Relaxed structures from a DFT study of interstitial Al in Pd2Al3 (P-3m1)

They can include metastable forms and reference structures, such as a clean host or a free molecule. Learned potentials proposed many of the starting structures, and made any amorphous part.

A periodic cell (81 Al and 54 Pd atoms), relaxed in r2SCAN:
135
Lattice="12.6537 0 0 -6.3269 10.9584 0 0 0 15.4867" pbc="T T T"
Al 0 0 0
Al 4.218 0 0
Al 8.436 0 0
Al -2.109 3.653 0
Al 2.109 3.653 0
Al 6.327 3.653 0
Al -4.218 7.306 0
Al 0 7.306 0
Al 4.218 7.306 0
Pd 0 2.435 0.812
Pd 4.218 2.435 0.812
Pd 8.436 2.435 0.812
Pd -2.109 6.088 0.812
Pd 2.109 6.088 0.812
Pd 6.327 6.088 0.812
Pd -4.218 9.741 0.812
Pd 0 9.741 0.812
Pd 4.218 9.741 0.812
Al 2.109 1.218 1.828
Al 6.327 1.218 1.828
Al 10.545 1.218 1.828
Al 0 4.87 1.828
Al 4.218 4.87 1.828
Al 8.436 4.87 1.828
Al -2.109 8.523 1.828
Al 2.109 8.523 1.828
Al 6.327 8.523 1.828
Al 0 2.435 3.334
Al 4.218 2.435 3.334
Al 8.436 2.435 3.334
Al -2.109 6.088 3.334
Al 2.109 6.088 3.334
Al 6.327 6.088 3.334
Al -4.218 9.741 3.334
Al 0 9.741 3.334
Al 4.218 9.741 3.334
Pd 2.109 1.218 4.35
Pd 6.327 1.218 4.35
Pd 10.545 1.218 4.35
Pd 0 4.87 4.35
Pd 4.218 4.87 4.35
Pd 8.436 4.87 4.35
Pd -2.109 8.523 4.35
Pd 2.109 8.523 4.35
Pd 6.327 8.523 4.35
Al 0 0 5.162
Al 4.218 0 5.162
Al 8.436 0 5.162
Al -2.109 3.653 5.162
Al 2.109 3.653 5.162
Al 6.327 3.653 5.162
Al -4.218 7.306 5.162
Al 0 7.306 5.162
Al 4.218 7.306 5.162
Pd 0 2.435 5.974
Pd 4.218 2.435 5.974
Pd 8.436 2.435 5.974
Pd -2.109 6.088 5.974
Pd 2.109 6.088 5.974
Pd 6.327 6.088 5.974
Pd -4.218 9.741 5.974
Pd 0 9.741 5.974
Pd 4.218 9.741 5.974
Al 2.109 1.218 6.991
Al 6.327 1.218 6.991
Al 10.545 1.218 6.991
Al 0 4.87 6.991
Al 4.218 4.87 6.991
Al 8.436 4.87 6.991
Al -2.109 8.523 6.991
Al 2.109 8.523 6.991
Al 6.327 8.523 6.991
Al 0 2.435 8.496
Al 4.218 2.435 8.496
Al 8.436 2.435 8.496
Al -2.109 6.088 8.496
Al 2.109 6.088 8.496
Al 6.327 6.088 8.496
Al -4.218 9.741 8.496
Al 0 9.741 8.496
Al 4.218 9.741 8.496
Pd 2.109 1.218 9.512
Pd 6.327 1.218 9.512
Pd 10.545 1.218 9.512
Pd 0 4.87 9.512
Pd 4.218 4.87 9.512
Pd 8.436 4.87 9.512
Pd -2.109 8.523 9.512
Pd 2.109 8.523 9.512
Pd 6.327 8.523 9.512
Al 0 0 10.325
Al 4.218 0 10.325
Al 8.436 0 10.325
Al -2.109 3.653 10.325
Al 2.109 3.653 10.325
Al 6.327 3.653 10.325
Al -4.218 7.306 10.325
Al 0 7.306 10.325
Al 4.218 7.306 10.325
Pd 0 2.435 11.137
Pd 4.218 2.435 11.137
Pd 8.436 2.435 11.137
Pd -2.109 6.088 11.137
Pd 2.109 6.088 11.137
Pd 6.327 6.088 11.137
Pd -4.218 9.741 11.137
Pd 0 9.741 11.137
Pd 4.218 9.741 11.137
Al 2.109 1.218 12.153
Al 6.327 1.218 12.153
Al 10.545 1.218 12.153
Al 0 4.87 12.153
Al 4.218 4.87 12.153
Al 8.436 4.87 12.153
Al -2.109 8.523 12.153
Al 2.109 8.523 12.153
Al 6.327 8.523 12.153
Al 0 2.435 13.658
Al 4.218 2.435 13.658
Al 8.436 2.435 13.658
Al -2.109 6.088 13.658
Al 2.109 6.088 13.658
Al 6.327 6.088 13.658
Al -4.218 9.741 13.658
Al 0 9.741 13.658
Al 4.218 9.741 13.658
Pd 2.109 1.218 14.675
Pd 6.327 1.218 14.675
Pd 10.545 1.218 14.675
Pd 0 4.87 14.675
Pd 4.218 4.87 14.675
Pd 8.436 4.87 14.675
Pd -2.109 8.523 14.675
Pd 2.109 8.523 14.675
Pd 6.327 8.523 14.675

A periodic cell (82 Al and 54 Pd atoms), relaxed in r2SCAN:
136
Lattice="12.6537 0 0 -6.3269 10.9584 0 0 0 15.4867" pbc="T T T"
Pd 4.235 2.446 0.803
Pd 8.416 2.447 0.803
Pd -2.111 6.088 0.809
Pd 2.109 6.088 0.809
Pd 6.326 6.068 0.804
Pd -0.001 9.743 0.809
Pd -4.284 9.779 0.85
Pd 4.282 9.779 0.85
Pd 0 2.359 0.85
Al 6.326 1.217 1.826
Al 2.236 1.292 1.797
Al 10.415 1.292 1.798
Al -0.001 4.891 1.813
Al 4.216 4.872 1.826
Al 8.435 4.872 1.826
Al 6.326 8.378 1.798
Al -2.093 8.514 1.812
Al 2.09 8.514 1.812
Al -0.002 0.002 2.574
Al 4.234 2.447 3.347
Al 8.417 2.447 3.347
Al -2.111 6.089 3.334
Al 2.109 6.089 3.334
Al 6.326 6.069 3.348
Al -0.001 9.743 3.334
Al -0.001 2.582 3.364
Al -4.094 9.67 3.364
Al 4.091 9.669 3.364
Pd 2.044 1.182 4.311
Pd 10.609 1.181 4.311
Pd 6.326 8.598 4.312
Pd 6.326 1.217 4.35
Pd -0.001 4.893 4.356
Pd 4.216 4.872 4.35
Pd 8.436 4.872 4.35
Pd -2.092 8.514 4.356
Pd 2.089 8.514 4.356
Al 4.213 0.009 5.172
Al 8.438 0.009 5.172
Al 2.113 3.647 5.172
Al 10.539 3.647 5.171
Al 6.326 3.654 5.164
Al -0.001 7.307 5.195
Al 4.226 7.306 5.172
Al 8.426 7.306 5.172
Al -0.001 0.001 5.426
Pd 4.213 2.434 5.969
Pd 8.439 2.434 5.969
Pd -0.001 2.453 5.991
Pd -2.11 6.089 5.974
Pd 2.108 6.089 5.974
Pd 6.326 6.093 5.97
Pd -4.205 9.734 5.991
Pd -0.001 9.742 5.974
Pd 4.203 9.734 5.991
Al 2.128 1.23 6.994
Al 6.326 1.212 6.989
Al 10.524 1.23 6.994
Al -0.001 4.881 7.001
Al 4.211 4.875 6.989
Al 8.44 4.874 6.989
Al -2.102 8.52 7.001
Al 2.1 8.52 7.001
Al 6.326 8.502 6.994
Al -0.001 2.435 8.505
Al 4.22 2.438 8.496
Al 8.432 2.438 8.496
Al -2.11 6.089 8.499
Al 2.108 6.089 8.499
Al 6.326 6.086 8.496
Al -4.22 9.742 8.506
Al -0.001 9.742 8.499
Al 4.218 9.742 8.505
Pd 2.11 1.22 9.512
Pd 6.326 1.219 9.507
Pd 10.542 1.22 9.512
Pd -0.001 4.875 9.518
Pd 4.217 4.872 9.507
Pd 8.435 4.872 9.507
Pd -2.107 8.523 9.518
Pd 2.105 8.523 9.518
Pd 6.326 8.522 9.512
Al -0.001 0.001 10.323
Al 4.219 0.001 10.324
Al 8.433 0.001 10.323
Al -2.111 3.655 10.323
Al 2.109 3.656 10.323
Al 6.326 3.654 10.325
Al -4.218 7.305 10.323
Al -0.001 7.307 10.322
Al 4.216 7.305 10.323
Pd -0.001 2.439 11.134
Pd 4.219 2.438 11.129
Pd 8.432 2.438 11.129
Pd -2.11 6.089 11.14
Pd 2.108 6.089 11.14
Pd 6.326 6.086 11.129
Pd -4.217 9.741 11.135
Pd -0.001 9.742 11.14
Pd 4.215 9.741 11.135
Al 2.107 1.218 12.141
Al 6.326 1.218 12.147
Al 10.545 1.218 12.141
Al 4.217 4.872 12.147
Al 8.435 4.872 12.147
Al 6.326 8.526 12.141
Al -0.001 4.875 12.15
Al -2.107 8.522 12.15
Al 2.105 8.523 12.15
Al 4.225 2.441 13.645
Al 8.426 2.441 13.645
Al 6.326 6.079 13.645
Al -0.001 2.46 13.653
Al -2.115 6.085 13.658
Al 2.113 6.086 13.658
Al -4.198 9.73 13.653
Al -0.001 9.748 13.658
Al 4.196 9.729 13.653
Pd 2.122 1.227 14.655
Pd 6.326 1.218 14.672
Pd 10.529 1.226 14.656
Pd -0.001 4.865 14.678
Pd 4.217 4.871 14.672
Pd 8.435 4.871 14.672
Pd -2.114 8.526 14.677
Pd 2.112 8.527 14.678
Pd 6.326 8.508 14.655
Al -0.001 0 15.213
Al -2.101 3.654 15.475
Al 2.1 3.655 15.475
Al 6.326 3.654 15.451
Al -4.214 7.314 15.475
Al -0.001 7.306 15.483
Al 4.212 7.313 15.474
Al -2.114 10.951 15.474
Al 2.111 10.951 15.475
